Relaxed surfaces of Zn7Mg12Al2 (P-3)

Miller indices refer to the conventional cell with roughly a = 5.2 Å, c = 16.3 Å. A slab's termination, or an adsorbate's site, needn't be the most stable one. Unless it was free, the lattice is the bulk crystal's, which may come from another functional.

A (0001) slab (2 Al, 12 Mg and 7 Zn atoms), relaxed in r2SCAN:
21
Lattice="5.2918 0 0 -2.6459 4.5828 0 0 0 27.8154" pbc="T T F"
Mg 3.549 0.039 7.095
Mg 0.905 1.49 7.095
Mg 3.484 3.054 7.095
Mg 0 3.055 9.503
Al 0 0 9.572
Mg 2.646 1.528 10.166
Zn 0.02 1.544 11.839
Zn -1.319 3.794 11.839
Zn 1.299 3.828 11.839
Mg 2.646 1.528 13.362
Zn 0 0 13.908
Mg 0 3.055 14.453
Zn 1.347 0.755 15.976
Zn 3.965 0.789 15.976
Zn 2.626 3.039 15.976
Mg 0 3.055 17.649
Al 0 0 18.244
Mg 2.646 1.528 18.312
Mg -0.838 1.529 20.72
Mg 1.741 3.093 20.72
Mg -0.903 4.544 20.72

A (2-1-11) slab (8 Al, 48 Mg and 28 Zn atoms), relaxed in r2SCAN:
84
Lattice="9.1656 0 0 4.5828 16.3492 0 0 0 25.411" pbc="T T F"
Zn 4.048 14.207 7.565
Mg 12.168 11.691 7.909
Zn 0.514 1.556 8.152
Al 9.236 11.603 8.245
Mg 7.662 9.117 8.301
Mg 10.685 9.104 8.338
Mg 6.063 12.242 8.272
Mg 4.635 9.194 8.392
Zn 10.7 13.912 8.507
Mg 6.134 6.286 8.836
Mg 3.102 6.441 8.834
Mg 9.176 6.406 8.792
Mg 6.214 15.42 8.774
Mg 7.531 0.032 8.939
Zn 9.163 15.895 8.983
Zn 3.048 1.561 9.117
Mg 1.576 3.85 9.269
Mg 7.647 3.303 9.35
Al 4.538 3.892 9.475
Zn 8.344 13.625 9.639
Zn 12.835 13.56 10.022
Zn 5.412 1.527 10.253
Zn 0.925 1.412 10.661
Mg 7.617 11.135 10.693
Al 4.578 11.178 10.763
Mg 10.705 11.759 10.833
Mg 6.082 8.627 11.081
Mg 3.054 8.686 11.068
Mg 9.213 8.683 11.082
Zn 6.101 13.432 11.065
Mg 10.692 14.947 11.363
Zn 4.58 15.479 11.447
Mg 7.687 5.984 11.536
Mg 7.635 16.015 11.525
Mg 10.721 5.899 11.609
Mg 4.56 5.992 11.594
Zn 7.644 1.206 11.693
Mg 3.076 2.88 11.966
Al 9.148 3.439 12.101
Mg 6.118 3.516 12.053
Zn 8.432 13.262 12.23
Zn 3.841 13.191 12.574
Zn 5.324 1.017 12.838
Zn 0.734 0.946 13.181
Al 9.184 10.769 13.31
Mg 3.048 10.692 13.358
Mg 6.09 11.328 13.445
Zn 10.687 13.003 13.718
Mg 4.606 8.216 13.817
Mg 7.61 8.31 13.802
Mg 10.644 8.224 13.875
Mg 6.113 14.542 13.886
Zn 9.169 15.079 13.964
Mg 12.222 15.61 14.048
Zn 3.065 0.776 14.346
Mg 6.112 5.522 14.343
Mg 9.118 5.525 14.33
Mg 3.084 5.581 14.33
Mg 7.626 2.449 14.578
Al 4.587 3.031 14.648
Mg 1.549 3.073 14.718
Zn 8.241 12.797 14.75
Zn 3.754 12.682 15.158
Zn 5.496 0.649 15.389
Zn 0.822 0.583 15.772
Al 4.628 10.316 15.936
Mg 7.589 10.358 16.142
Mg 10.685 10.906 16.061
Zn 6.118 12.647 16.294
Zn 4.585 14.662 16.428
Mg 10.8 14.176 16.472
Mg 6.064 7.767 16.577
Mg 9.155 7.802 16.62
Mg 3.031 7.922 16.575
Mg 7.535 15.138 16.637
Zn 7.631 0.296 16.904
Mg 4.531 5.014 17.019
Mg 3.103 1.966 17.14
Mg 1.504 5.091 17.11
Mg 7.646 5.104 17.073
Al 9.095 2.606 17.166
Zn 8.651 12.653 17.259
Mg 6.164 2.517 17.502
Zn 5.118 0.001 17.846
